Relaxed structures from a DFT study of an adlayer of CH on Hf/N-terminated HfN(100)

They can include metastable forms and reference structures, such as a clean host or a free molecule. Learned potentials proposed many of the starting structures, and made any amorphous part.

A slab (C8H8Hf40N40), relaxed in rev-vdW-DF2 with the first 40 atoms held:
96
Lattice="10.1277 0 0 0 10.1277 0 0 0 22.5" pbc="T T F"
N 0.01 0 6
Hf 5.074 0 6
N 3.048 1.013 6
Hf 8.112 1.013 6
Hf 1.023 2.026 6
N 6.087 2.026 6
Hf 4.061 3.038 6
N 9.125 3.038 6
N 2.035 4.051 6
Hf 7.099 4.051 6
Hf 0.01 5.064 6
N 5.074 5.064 6
Hf 3.048 6.077 6
N 8.112 6.077 6
N 1.023 7.089 6
Hf 6.087 7.089 6
N 4.061 8.102 6
Hf 9.125 8.102 6
Hf 2.035 9.115 6
N 7.099 9.115 6
Hf 0.01 0 8.265
N 5.074 0 8.265
Hf 3.048 1.013 8.265
N 8.112 1.013 8.265
N 1.023 2.026 8.265
Hf 6.087 2.026 8.265
N 4.061 3.038 8.265
Hf 9.125 3.038 8.265
Hf 2.035 4.051 8.265
N 7.099 4.051 8.265
N 0.01 5.064 8.265
Hf 5.074 5.064 8.265
N 3.048 6.077 8.265
Hf 8.112 6.077 8.265
Hf 1.023 7.089 8.265
N 6.087 7.089 8.265
Hf 4.061 8.102 8.265
N 9.125 8.102 8.265
N 2.035 9.115 8.265
Hf 7.099 9.115 8.265
Hf 8.112 1.012 10.447
Hf 3.048 6.077 10.447
Hf 5.064 0.006 10.51
Hf 1.032 2.019 10.51
Hf 4.054 3.029 10.51
Hf 7.105 4.061 10.511
Hf 0 5.07 10.511
Hf 6.096 7.084 10.51
Hf 9.119 8.093 10.51
Hf 2.041 9.124 10.511
N 6.086 2.028 10.628
N 9.127 3.038 10.628
N 2.032 4.051 10.628
N 5.073 5.061 10.629
N 1.023 7.092 10.628
N 4.063 8.102 10.629
N 7.096 9.115 10.628
N 0.009 10.125 10.628
N 3.048 1.013 10.653
N 8.112 6.077 10.653
N 8.112 1.013 12.63
N 3.047 6.077 12.63
N 1.121 2.106 12.68
N 4.141 2.939 12.68
N 7.019 4.15 12.68
N 10.037 4.984 12.68
N 6.187 7.17 12.68
N 9.205 8.002 12.68
N 1.954 9.216 12.68
N 4.973 10.047 12.68
Hf 6.216 2.032 12.895
Hf 9.13 2.908 12.896
Hf 2.027 4.182 12.896
Hf 4.943 5.056 12.896
Hf 1.153 7.097 12.898
Hf 4.068 7.971 12.896
Hf 7.092 9.246 12.896
Hf 10.007 10.121 12.897
Hf 3.048 1.013 13.031
Hf 8.111 6.078 13.032
C 5.379 0.374 14.05
C 3.684 3.342 14.05
C 5.781 6.713 14.05
C 2.409 8.808 14.05
C 0.716 1.651 14.05
C 7.473 3.746 14.05
C 0.315 5.438 14.05
C 8.75 8.409 14.05
H 1.112 2.256 14.881
H 4.29 2.949 14.881
H 6.868 4.142 14.881
H 10.047 4.834 14.882
H 6.175 7.318 14.882
H 9.355 8.014 14.881
H 1.807 9.207 14.882
H 4.98 9.898 14.88

A slab (C8H8Hf40N40), relaxed in rev-vdW-DF2 with the first 40 atoms held:
96
Lattice="10.1277 0 0 0 10.1277 0 0 0 22.5" pbc="T T F"
N 0.01 0 6
Hf 5.074 0 6
N 3.048 1.013 6
Hf 8.112 1.013 6
Hf 1.023 2.026 6
N 6.087 2.026 6
Hf 4.061 3.038 6
N 9.125 3.038 6
N 2.035 4.051 6
Hf 7.099 4.051 6
Hf 0.01 5.064 6
N 5.074 5.064 6
Hf 3.048 6.077 6
N 8.112 6.077 6
N 1.023 7.089 6
Hf 6.087 7.089 6
N 4.061 8.102 6
Hf 9.125 8.102 6
Hf 2.035 9.115 6
N 7.099 9.115 6
Hf 0.01 0 8.265
N 5.074 0 8.265
Hf 3.048 1.013 8.265
N 8.112 1.013 8.265
N 1.023 2.026 8.265
Hf 6.087 2.026 8.265
N 4.061 3.038 8.265
Hf 9.125 3.038 8.265
Hf 2.035 4.051 8.265
N 7.099 4.051 8.265
N 0.01 5.064 8.265
Hf 5.074 5.064 8.265
N 3.048 6.077 8.265
Hf 8.112 6.077 8.265
Hf 1.023 7.089 8.265
N 6.087 7.089 8.265
Hf 4.061 8.102 8.265
N 9.125 8.102 8.265
N 2.035 9.115 8.265
Hf 7.099 9.115 8.265
Hf 8.112 1.013 10.447
Hf 3.048 6.077 10.447
Hf 5.064 0.006 10.51
Hf 1.032 2.02 10.51
Hf 4.055 3.029 10.51
Hf 7.106 4.061 10.511
Hf 0 5.07 10.51
Hf 6.096 7.083 10.511
Hf 9.119 8.092 10.51
Hf 2.042 9.125 10.51
N 6.087 2.029 10.628
N 9.127 3.038 10.628
N 2.033 4.052 10.628
N 5.073 5.062 10.628
N 1.023 7.092 10.628
N 4.064 8.102 10.628
N 7.096 9.115 10.628
N 0.009 10.126 10.628
N 3.048 1.013 10.653
N 8.112 6.077 10.653
N 8.112 1.013 12.63
N 3.048 6.078 12.63
N 1.123 2.107 12.68
N 4.142 2.938 12.68
N 7.019 4.151 12.681
N 10.037 4.984 12.68
N 6.186 7.17 12.68
N 9.206 8.002 12.68
N 1.955 9.216 12.68
N 4.973 10.048 12.68
Hf 6.217 2.033 12.896
Hf 9.132 2.908 12.896
Hf 2.029 4.182 12.896
Hf 4.943 5.058 12.896
Hf 1.153 7.097 12.897
Hf 4.067 7.973 12.897
Hf 7.092 9.246 12.896
Hf 10.007 10.12 12.896
Hf 3.048 1.014 13.032
Hf 8.113 6.077 13.033
C 0.718 1.65 14.05
C 3.687 3.345 14.049
C 0.317 5.438 14.05
C 5.779 6.716 14.05
C 8.748 8.406 14.05
C 5.378 0.374 14.05
C 7.475 3.747 14.051
C 2.408 8.808 14.051
H 1.111 2.256 14.881
H 4.293 2.948 14.88
H 6.87 4.139 14.883
H 10.048 4.833 14.881
H 6.176 7.321 14.881
H 9.357 8.014 14.88
H 1.804 9.206 14.881
H 4.984 9.896 14.881

A slab (C8H8Hf40N40), relaxed in rev-vdW-DF2 with the first 40 atoms held:
96
Lattice="10.1277 0 0 0 10.1277 0 0 0 22.5" pbc="T T F"
N 0.01 0 6
Hf 5.074 0 6
N 3.048 1.013 6
Hf 8.112 1.013 6
Hf 1.023 2.026 6
N 6.087 2.026 6
Hf 4.061 3.038 6
N 9.125 3.038 6
N 2.035 4.051 6
Hf 7.099 4.051 6
Hf 0.01 5.064 6
N 5.074 5.064 6
Hf 3.048 6.077 6
N 8.112 6.077 6
N 1.023 7.089 6
Hf 6.087 7.089 6
N 4.061 8.102 6
Hf 9.125 8.102 6
Hf 2.035 9.115 6
N 7.099 9.115 6
Hf 0.01 0 8.265
N 5.074 0 8.265
Hf 3.048 1.013 8.265
N 8.112 1.013 8.265
N 1.023 2.026 8.265
Hf 6.087 2.026 8.265
N 4.061 3.038 8.265
Hf 9.125 3.038 8.265
Hf 2.035 4.051 8.265
N 7.099 4.051 8.265
N 0.01 5.064 8.265
Hf 5.074 5.064 8.265
N 3.048 6.077 8.265
Hf 8.112 6.077 8.265
Hf 1.023 7.089 8.265
N 6.087 7.089 8.265
Hf 4.061 8.102 8.265
N 9.125 8.102 8.265
N 2.035 9.115 8.265
Hf 7.099 9.115 8.265
Hf 3.062 6.085 10.446
Hf 5.083 0.028 10.499
Hf 8.112 1.022 10.522
Hf 1.031 2.005 10.502
Hf 4.081 3.043 10.488
Hf 7.126 4.066 10.504
Hf 0.022 5.022 10.454
Hf 6.107 7.123 10.504
Hf 9.103 8.096 10.496
Hf 2.054 9.14 10.473
N 3.05 1.013 10.64
N 2.049 4.043 10.62
N 5.079 5.085 10.63
N 8.134 6.069 10.624
N 1.021 7.073 10.598
N 4.061 8.105 10.629
N 10.125 10.112 10.639
N 6.089 2.046 10.653
N 9.134 3.03 10.658
N 7.091 9.137 10.653
N 1.966 9.041 12.629
N 8.007 1.089 12.703
N 0.99 1.805 12.696
N 4.022 2.979 12.682
N 7.025 4.184 12.678
N 0.083 4.998 12.667
N 3.002 6.109 12.738
N 6.232 7.077 12.663
N 8.935 8.113 12.668
N 4.985 10.074 12.68
Hf 2.107 4.106 12.847
Hf 1.033 6.994 12.77
Hf 3.042 0.988 12.944
Hf 6.069 2.218 12.948
Hf 5.001 5.232 12.857
Hf 8.288 5.988 12.858
Hf 3.978 8.066 12.896
Hf 10.121 9.943 12.909
Hf 9.264 2.997 12.976
Hf 6.972 9.206 12.981
C 5.308 0.514 14.03
C 8.529 0.704 14.042
C 1.278 2.453 14.011
C 4.308 3.57 14.02
C 7.609 3.949 14.044
C 5.727 7.352 14.043
C 9.502 7.75 13.993
C 2.398 9.298 14.048
H 1.707 8.909 14.819
H 7.984 1.134 14.892
H 1.036 1.833 14.886
H 3.97 2.965 14.87
H 6.942 4.228 14.875
H 6.359 6.977 14.869
H 8.945 8.134 14.863
H 4.934 10.039 14.868

A slab (C8H8Hf40N40), relaxed in rev-vdW-DF2 with the first 40 atoms held:
96
Lattice="10.1277 0 0 0 10.1277 0 0 0 22.5" pbc="T T F"
N 0.01 0 6
Hf 5.074 0 6
N 3.048 1.013 6
Hf 8.112 1.013 6
Hf 1.023 2.026 6
N 6.087 2.026 6
Hf 4.061 3.038 6
N 9.125 3.038 6
N 2.035 4.051 6
Hf 7.099 4.051 6
Hf 0.01 5.064 6
N 5.074 5.064 6
Hf 3.048 6.077 6
N 8.112 6.077 6
N 1.023 7.089 6
Hf 6.087 7.089 6
N 4.061 8.102 6
Hf 9.125 8.102 6
Hf 2.035 9.115 6
N 7.099 9.115 6
Hf 0.01 0 8.265
N 5.074 0 8.265
Hf 3.048 1.013 8.265
N 8.112 1.013 8.265
N 1.023 2.026 8.265
Hf 6.087 2.026 8.265
N 4.061 3.038 8.265
Hf 9.125 3.038 8.265
Hf 2.035 4.051 8.265
N 7.099 4.051 8.265
N 0.01 5.064 8.265
Hf 5.074 5.064 8.265
N 3.048 6.077 8.265
Hf 8.112 6.077 8.265
Hf 1.023 7.089 8.265
N 6.087 7.089 8.265
Hf 4.061 8.102 8.265
N 9.125 8.102 8.265
N 2.035 9.115 8.265
Hf 7.099 9.115 8.265
Hf 8.128 1.02 10.46
Hf 1.035 2.033 10.498
Hf 4.054 3.034 10.499
Hf 7.075 4.055 10.476
Hf 10.114 5.061 10.469
Hf 3.04 6.064 10.497
Hf 6.05 7.089 10.514
Hf 9.106 8.127 10.475
Hf 2.039 9.137 10.515
Hf 5.073 10.118 10.501
N 0.018 0.015 10.633
N 6.098 2.018 10.63
N 9.126 3.046 10.611
N 5.065 5.059 10.649
N 8.108 6.101 10.635
N 1.008 7.089 10.614
N 4.044 8.086 10.641
N 7.103 9.121 10.632
N 3.055 1.006 10.661
N 2.026 4.046 10.651
N 7.127 4.201 12.639
N 9.206 8.193 12.637
N 8.172 0.992 12.662
N 1.161 2.001 12.694
N 4.245 2.938 12.683
N 10.017 5.096 12.732
N 3.118 5.957 12.688
N 6.085 7.186 12.665
N 1.999 9.039 12.659
N 5.027 9.949 12.683
Hf 0.928 7.031 12.798
Hf 0.049 0.107 12.915
Hf 6.238 1.969 12.921
Hf 9.065 3.067 12.861
Hf 1.88 4.104 12.936
Hf 8.104 6.167 12.879
Hf 3.964 7.979 12.944
Hf 7.152 9.211 12.887
Hf 3.197 1.038 12.975
Hf 5.094 4.934 12.968
C 5.399 0.32 14.046
C 0.541 2.237 14.033
C 3.609 3.263 13.999
C 7.06 3.65 14.035
C 2.542 6.312 14.014
C 5.72 6.746 14.044
C 8.74 8.043 14.046
C 2.147 9.57 14.041
H 7.187 4.388 14.846
H 9.518 8.241 14.819
H 1.916 8.853 14.846
H 1.185 1.982 14.882
H 4.214 2.968 14.87
H 3.107 5.941 14.876
H 6.205 7.306 14.86
H 5.012 9.853 14.889

A slab (C9H9Hf40N40), relaxed in rev-vdW-DF2 with the first 40 atoms held:
98
Lattice="10.1277 0 0 0 10.1277 0 0 0 22.5" pbc="T T F"
N 0.01 0 6
Hf 5.074 0 6
N 3.048 1.013 6
Hf 8.112 1.013 6
Hf 1.023 2.026 6
N 6.087 2.026 6
Hf 4.061 3.038 6
N 9.125 3.038 6
N 2.035 4.051 6
Hf 7.099 4.051 6
Hf 0.01 5.064 6
N 5.074 5.064 6
Hf 3.048 6.077 6
N 8.112 6.077 6
N 1.023 7.089 6
Hf 6.087 7.089 6
N 4.061 8.102 6
Hf 9.125 8.102 6
Hf 2.035 9.115 6
N 7.099 9.115 6
Hf 0.01 0 8.265
N 5.074 0 8.265
Hf 3.048 1.013 8.265
N 8.112 1.013 8.265
N 1.023 2.026 8.265
Hf 6.087 2.026 8.265
N 4.061 3.038 8.265
Hf 9.125 3.038 8.265
Hf 2.035 4.051 8.265
N 7.099 4.051 8.265
N 0.01 5.064 8.265
Hf 5.074 5.064 8.265
N 3.048 6.077 8.265
Hf 8.112 6.077 8.265
Hf 1.023 7.089 8.265
N 6.087 7.089 8.265
Hf 4.061 8.102 8.265
N 9.125 8.102 8.265
N 2.035 9.115 8.265
Hf 7.099 9.115 8.265
Hf 5.07 0.012 10.483
Hf 8.1 1.021 10.491
Hf 1.029 2.035 10.511
Hf 4.061 3.039 10.503
Hf 7.102 4.08 10.488
Hf 0.042 5.076 10.483
Hf 3.077 6.059 10.452
Hf 6.109 7.103 10.482
Hf 9.128 8.142 10.494
Hf 2.025 9.13 10.488
N 10.12 0.021 10.648
N 6.072 2.029 10.641
N 9.119 3.048 10.63
N 2.047 4.046 10.628
N 5.087 5.061 10.628
N 8.146 6.086 10.65
N 1.039 7.091 10.615
N 4.061 8.1 10.606
N 3.036 1.015 10.656
N 7.096 9.118 10.651
N 3.095 6.024 12.629
N 7.981 0.907 12.681
N 0.907 2.088 12.664
N 4.006 2.894 12.694
N 7.035 4.008 12.678
N 0.04 4.968 12.674
N 6.274 7.024 12.673
N 9.279 8.127 12.676
N 1.864 9.198 12.657
N 4.981 9.997 12.669
Hf 6.053 2.047 12.921
Hf 9.045 3.112 12.856
Hf 2.12 4.074 12.939
Hf 5.112 5.157 12.931
Hf 8.321 6.163 12.938
Hf 1.185 7.069 12.857
Hf 3.993 8.001 12.871
Hf 10.018 0.088 12.962
Hf 3.045 0.887 12.981
Hf 6.96 9.073 12.973
C 5.254 0.413 14.046
C 8.312 1.487 14.012
C 1.428 1.897 14.042
C 4.284 3.504 14.031
C 7.416 4.539 14.01
C 5.648 7.269 14.015
C 2.352 8.822 14.022
C 0.383 5.442 14.05
C 8.75 8.425 14.054
H 7.961 0.908 14.874
H 0.747 2.204 14.854
H 4.002 2.873 14.884
H 7.045 3.95 14.86
H 10.062 4.857 14.87
H 6.266 6.971 14.87
H 9.384 8.056 14.877
H 1.749 9.196 14.866
H 4.934 9.891 14.87

A slab (C9H9Hf40N40), relaxed in rev-vdW-DF2 with the first 40 atoms held:
98
Lattice="10.1277 0 0 0 10.1277 0 0 0 22.5" pbc="T T F"
N 0.01 0 6
Hf 5.074 0 6
N 3.048 1.013 6
Hf 8.112 1.013 6
Hf 1.023 2.026 6
N 6.087 2.026 6
Hf 4.061 3.038 6
N 9.125 3.038 6
N 2.035 4.051 6
Hf 7.099 4.051 6
Hf 0.01 5.064 6
N 5.074 5.064 6
Hf 3.048 6.077 6
N 8.112 6.077 6
N 1.023 7.089 6
Hf 6.087 7.089 6
N 4.061 8.102 6
Hf 9.125 8.102 6
Hf 2.035 9.115 6
N 7.099 9.115 6
Hf 0.01 0 8.265
N 5.074 0 8.265
Hf 3.048 1.013 8.265
N 8.112 1.013 8.265
N 1.023 2.026 8.265
Hf 6.087 2.026 8.265
N 4.061 3.038 8.265
Hf 9.125 3.038 8.265
Hf 2.035 4.051 8.265
N 7.099 4.051 8.265
N 0.01 5.064 8.265
Hf 5.074 5.064 8.265
N 3.048 6.077 8.265
Hf 8.112 6.077 8.265
Hf 1.023 7.089 8.265
N 6.087 7.089 8.265
Hf 4.061 8.102 8.265
N 9.125 8.102 8.265
N 2.035 9.115 8.265
Hf 7.099 9.115 8.265
Hf 5.062 0.008 10.491
Hf 8.118 1.022 10.511
Hf 1.023 2.027 10.503
Hf 4.064 3.067 10.488
Hf 7.131 4.064 10.483
Hf 0.039 5.046 10.452
Hf 3.071 6.09 10.482
Hf 6.09 7.128 10.494
Hf 9.114 8.117 10.488
Hf 2.032 9.127 10.483
N 3.034 1.016 10.641
N 6.08 2.036 10.63
N 9.136 3.033 10.628
N 2.049 4.048 10.628
N 5.108 5.073 10.65
N 8.129 6.079 10.614
N 1.023 7.087 10.606
N 7.082 9.136 10.648
N 10.126 0.002 10.656
N 4.058 8.105 10.65
N 0.056 5.01 12.628
N 7.996 1.075 12.663
N 0.968 1.881 12.694
N 3.997 2.994 12.677
N 7.129 3.955 12.675
N 3.235 6.011 12.673
N 6.24 7.113 12.675
N 8.953 8.185 12.657
N 1.943 8.983 12.669
N 4.943 10.022 12.682
Hf 3.015 1.033 12.921
Hf 6.007 2.099 12.855
Hf 9.21 3.061 12.938
Hf 2.074 4.143 12.931
Hf 5.282 5.149 12.938
Hf 8.275 6.056 12.858
Hf 0.955 6.987 12.871
Hf 3.922 8.059 12.972
Hf 6.98 9.202 12.961
Hf 0.007 10.002 12.98
C 5.274 0.474 14.012
C 8.517 0.884 14.041
C 1.245 2.49 14.031
C 4.377 3.525 14.01
C 2.61 6.256 14.015
C 9.441 7.808 14.023
C 2.216 9.527 14.045
C 7.471 4.431 14.05
C 5.712 7.413 14.053
H 7.834 1.189 14.853
H 0.963 1.859 14.884
H 4.007 2.935 14.859
H 7.027 3.845 14.872
H 3.228 5.959 14.87
H 6.346 7.042 14.876
H 8.838 8.183 14.866
H 1.896 8.877 14.869
H 4.923 10.023 14.874

A slab (C9H9Hf40N40), relaxed in rev-vdW-DF2 with the first 40 atoms held:
98
Lattice="10.1277 0 0 0 10.1277 0 0 0 22.5" pbc="T T F"
N 0.01 0 6
Hf 5.074 0 6
N 3.048 1.013 6
Hf 8.112 1.013 6
Hf 1.023 2.026 6
N 6.087 2.026 6
Hf 4.061 3.038 6
N 9.125 3.038 6
N 2.035 4.051 6
Hf 7.099 4.051 6
Hf 0.01 5.064 6
N 5.074 5.064 6
Hf 3.048 6.077 6
N 8.112 6.077 6
N 1.023 7.089 6
Hf 6.087 7.089 6
N 4.061 8.102 6
Hf 9.125 8.102 6
Hf 2.035 9.115 6
N 7.099 9.115 6
Hf 0.01 0 8.265
N 5.074 0 8.265
Hf 3.048 1.013 8.265
N 8.112 1.013 8.265
N 1.023 2.026 8.265
Hf 6.087 2.026 8.265
N 4.061 3.038 8.265
Hf 9.125 3.038 8.265
Hf 2.035 4.051 8.265
N 7.099 4.051 8.265
N 0.01 5.064 8.265
Hf 5.074 5.064 8.265
N 3.048 6.077 8.265
Hf 8.112 6.077 8.265
Hf 1.023 7.089 8.265
N 6.087 7.089 8.265
Hf 4.061 8.102 8.265
N 9.125 8.102 8.265
N 2.035 9.115 8.265
Hf 7.099 9.115 8.265
Hf 8.126 0.99 10.481
Hf 1.034 2.029 10.483
Hf 4.062 3.038 10.503
Hf 7.082 4.022 10.452
Hf 0.025 5.075 10.488
Hf 3.057 6.071 10.511
Hf 6.099 7.058 10.483
Hf 9.164 8.099 10.494
Hf 2.044 9.127 10.492
Hf 5.102 10.125 10.488
N 3.051 1.027 10.641
N 6.083 2.012 10.628
N 9.122 3.039 10.605
N 5.069 5.052 10.628
N 8.114 6.061 10.614
N 1.044 7.107 10.649
N 4.071 8.109 10.63
N 0.013 0.003 10.651
N 2.038 4.064 10.655
N 7.109 9.082 10.65
N 7.045 4.005 12.629
N 5.03 0.065 12.677
N 8.047 0.825 12.673
N 0.891 2.119 12.668
N 3.916 3.094 12.694
N 0.092 5.236 12.656
N 3.111 6.193 12.664
N 5.991 7.06 12.673
N 9.149 7.948 12.676
N 1.93 9.245 12.682
Hf 3.069 1.046 12.921
Hf 6.179 1.987 12.931
Hf 9.023 3.107 12.87
Hf 5.097 4.979 12.938
Hf 8.091 5.915 12.857
Hf 4.136 8.182 12.855
Hf 7.186 8.907 12.939
Hf 10.095 0.139 12.972
Hf 1.909 4.054 12.98
Hf 1.111 7.209 12.963
C 8.292 1.452 14.014
C 1.435 1.845 14.045
C 4.526 2.817 14.031
C 9.843 4.749 14.022
C 2.913 5.673 14.043
C 6.462 6.716 14.05
C 2.511 8.914 14.012
C 5.56 9.812 14.01
C 9.447 8.479 14.054
H 4.971 0.056 14.86
H 7.996 0.833 14.87
H 0.785 2.164 14.869
H 3.895 3.098 14.884
H 0.091 5.352 14.865
H 3.226 6.35 14.855
H 5.878 7.165 14.87
H 9.081 7.843 14.878
H 1.932 9.266 14.874

A slab (C9H9Hf40N40), relaxed in rev-vdW-DF2 with the first 40 atoms held:
98
Lattice="10.1277 0 0 0 10.1277 0 0 0 22.5" pbc="T T F"
N 0.01 0 6
Hf 5.074 0 6
N 3.048 1.013 6
Hf 8.112 1.013 6
Hf 1.023 2.026 6
N 6.087 2.026 6
Hf 4.061 3.038 6
N 9.125 3.038 6
N 2.035 4.051 6
Hf 7.099 4.051 6
Hf 0.01 5.064 6
N 5.074 5.064 6
Hf 3.048 6.077 6
N 8.112 6.077 6
N 1.023 7.089 6
Hf 6.087 7.089 6
N 4.061 8.102 6
Hf 9.125 8.102 6
Hf 2.035 9.115 6
N 7.099 9.115 6
Hf 0.01 0 8.265
N 5.074 0 8.265
Hf 3.048 1.013 8.265
N 8.112 1.013 8.265
N 1.023 2.026 8.265
Hf 6.087 2.026 8.265
N 4.061 3.038 8.265
Hf 9.125 3.038 8.265
Hf 2.035 4.051 8.265
N 7.099 4.051 8.265
N 0.01 5.064 8.265
Hf 5.074 5.064 8.265
N 3.048 6.077 8.265
Hf 8.112 6.077 8.265
Hf 1.023 7.089 8.265
N 6.087 7.089 8.265
Hf 4.061 8.102 8.265
N 9.125 8.102 8.265
N 2.035 9.115 8.265
Hf 7.099 9.115 8.265
Hf 8.141 0.994 10.5
Hf 1.052 2.001 10.497
Hf 4.083 2.999 10.482
Hf 7.118 4.029 10.46
Hf 0.022 5.056 10.46
Hf 3.039 6.073 10.479
Hf 6.061 7.082 10.467
Hf 9.111 8.099 10.494
Hf 2.038 9.111 10.517
Hf 5.083 10.099 10.502
N 6.11 2.005 10.649
N 9.134 3.039 10.63
N 2.038 4.05 10.621
N 5.057 5.053 10.617
N 8.096 6.076 10.606
N 1.005 7.097 10.631
N 4.052 8.092 10.645
N 0.025 10.126 10.648
N 3.071 1 10.652
N 7.104 9.111 10.655
N 7.008 4.036 12.616
N 10.023 5.139 12.631
N 5.186 0.078 12.69
N 8.291 1.171 12.688
N 1.015 2.118 12.658
N 3.989 3.058 12.68
N 2.875 6.113 12.669
N 6.022 7.029 12.68
N 9.105 8.233 12.686
N 2.089 9.21 12.692
Hf 5.068 5.021 12.846
Hf 7.975 6.055 12.847
Hf 0.066 0.045 12.938
Hf 9.197 3.168 12.888
Hf 2.074 4.082 12.881
Hf 0.846 7.07 12.928
Hf 3.185 1.022 12.971
Hf 6.26 2.006 12.951
Hf 4.006 7.986 12.953
Hf 7.034 8.991 12.951
C 7.926 0.581 14.016
C 1.337 1.645 14.044
C 4.553 2.77 14.03
C 7.539 4.064 14.018
C 0.431 4.848 14.001
C 3.465 5.824 14.012
C 8.847 7.619 14.022
C 1.771 8.65 14.031
C 4.838 9.648 14.04
H 6.775 4.011 14.813
H 9.913 5.168 14.825
H 5.194 0.124 14.884
H 8.266 1.169 14.886
H 0.904 2.261 14.857
H 3.948 3.147 14.868
H 2.828 6.094 14.862
H 9.136 8.243 14.876
H 2.118 9.256 14.877

A slab (C10H10Hf40N40), relaxed in rev-vdW-DF2 with the first 40 atoms held:
100
Lattice="10.1277 0 0 0 10.1277 0 0 0 22.5" pbc="T T F"
N 0.01 0 6
Hf 5.074 0 6
N 3.048 1.013 6
Hf 8.112 1.013 6
Hf 1.023 2.026 6
N 6.087 2.026 6
Hf 4.061 3.038 6
N 9.125 3.038 6
N 2.035 4.051 6
Hf 7.099 4.051 6
Hf 0.01 5.064 6
N 5.074 5.064 6
Hf 3.048 6.077 6
N 8.112 6.077 6
N 1.023 7.089 6
Hf 6.087 7.089 6
N 4.061 8.102 6
Hf 9.125 8.102 6
Hf 2.035 9.115 6
N 7.099 9.115 6
Hf 0.01 0 8.265
N 5.074 0 8.265
Hf 3.048 1.013 8.265
N 8.112 1.013 8.265
N 1.023 2.026 8.265
Hf 6.087 2.026 8.265
N 4.061 3.038 8.265
Hf 9.125 3.038 8.265
Hf 2.035 4.051 8.265
N 7.099 4.051 8.265
N 0.01 5.064 8.265
Hf 5.074 5.064 8.265
N 3.048 6.077 8.265
Hf 8.112 6.077 8.265
Hf 1.023 7.089 8.265
N 6.087 7.089 8.265
Hf 4.061 8.102 8.265
N 9.125 8.102 8.265
N 2.035 9.115 8.265
Hf 7.099 9.115 8.265
Hf 8.15 1.042 10.48
Hf 1.054 2.044 10.504
Hf 4.099 3.025 10.515
Hf 7.123 4.051 10.473
Hf 0.037 5.095 10.487
Hf 3.059 6.063 10.482
Hf 6.1 7.085 10.454
Hf 9.165 8.146 10.482
Hf 2.048 9.126 10.493
Hf 5.094 10.122 10.468
N 6.103 2.011 10.612
N 5.08 5.05 10.611
N 8.124 6.092 10.614
N 1.03 7.114 10.636
N 4.056 8.086 10.615
N 7.113 9.113 10.609
N 0.028 0.032 10.654
N 3.058 1.007 10.655
N 9.147 3.065 10.653
N 2.043 4.058 10.658
N 6.032 6.961 12.634
N 5.056 9.926 12.627
N 8.107 0.93 12.692
N 0.949 2.152 12.696
N 4.054 2.956 12.73
N 7.09 3.953 12.668
N 10.039 5.238 12.671
N 2.928 6.098 12.654
N 9.081 8.123 12.652
N 1.935 9.177 12.678
Hf 8.045 6.189 12.846
Hf 6.132 1.955 12.906
Hf 2.091 4.038 12.945
Hf 5.115 4.965 12.911
Hf 1.005 7.163 12.934
Hf 4.098 7.956 12.895
Hf 7.089 9.133 12.859
Hf 0.001 0.149 12.979
Hf 3.141 0.899 12.962
Hf 9.128 3.227 12.959
C 5.367 0.3 13.988
C 8.404 1.516 14.041
C 1.521 1.81 14.04
C 7.366 4.554 14.003
C 0.466 4.953 14.033
C 3.527 5.888 13.996
C 6.341 7.502 13.988
C 2.528 8.88 14.013
C 4.7 3.144 14.066
C 9.539 8.424 14.053
H 2.869 6.12 14.844
H 6.008 6.882 14.828
H 8.905 7.985 14.848
H 5.01 9.81 14.82
H 8.045 0.909 14.886
H 0.908 2.14 14.889
H 4.048 2.959 14.93
H 7.055 3.945 14.858
H 9.962 5.279 14.873
H 1.901 9.169 14.866
